Crystal record: Sn4Te5 (P-3m1)

The starting structure is a guess, made by putting other elements into another crystal's structure, and relaxing or resizing it with learned potentials.

Method
r2SCAN+rVV10: meta-GGA DFT (VASP), gave the structure
rev-vdW-DF2: plane-wave DFT (VASP), relaxed for itself
HSE06: hybrid DFT (VASP), at the r2SCAN+rVV10 geometry
HSEsol: hybrid DFT (VASP), at the r2SCAN+rVV10 geometry

Computing times, on virtual CPUs of a shared Intel Xeon server
Method | k-points | One run
r2SCAN+rVV10 (VASP) | 8×8×2 | not given
rev-vdW-DF2 (VASP) | 8×8×2 | not given
v2-sregTM (VASP) | 8×8×2 | not given
r2SCAN (GPAW) | 8×8×2 | 5.9 min on 8 CPUs
HSE06 (VASP) | 8×8×2 | not given
HSEsol (VASP) | 8×8×2 | not given
One run is the wall time to compute the 9-atom cell from scratch, at fixed geometry with those k-points, plus any analysis of its bands, orbitals and charges, which differs between methods. HSE06 (VASP) takes its exact exchange from every second k-point along each axis. HSEsol (VASP) takes its exact exchange from every second k-point along each axis.

HSE06 tends to make a metal's bands too wide and its moments too large, so a GGA is often nearer to measurement. HSEsol tends to make a metal's bands too wide and its moments too large, so a GGA is often nearer to measurement. HSEsol is HSE06's screened hybrid on PBEsol in place of PBE. The density of states is a broadened average over interpolated bands, and can be 20% or more from the value at the Fermi level itself.

Structure
The crystal is trigonal (P-3m1). Its primitive cell in extended XYZ format, in Å:
9
Lattice="4.3463 0 0 -2.1731 3.764 0 0 0 17.5267" pbc="T T T"
Sn 0 0 5.705
Sn 0 0 11.821
Sn 0 2.509 1.877
Sn 2.173 1.255 15.649
Te 0 0 0
Te 0 2.509 7.297
Te 2.173 1.255 10.229
Te 0 2.509 13.905
Te 2.173 1.255 3.622

Stability
At 0 K, rev-vdW-DF2 finds no imaginary vibration at the zone centre.

Properties
Property | Method and value
Formation energy (eV/atom) | r2SCAN+rVV10 gives −0.258, rev-vdW-DF2 gives −0.257
Density of states within 0.4 eV of E_F (states/eV per atom) | r2SCAN+rVV10 gives 0.45, rev-vdW-DF2 gives 0.52, HSE06 gives 0.40, HSEsol gives 0.41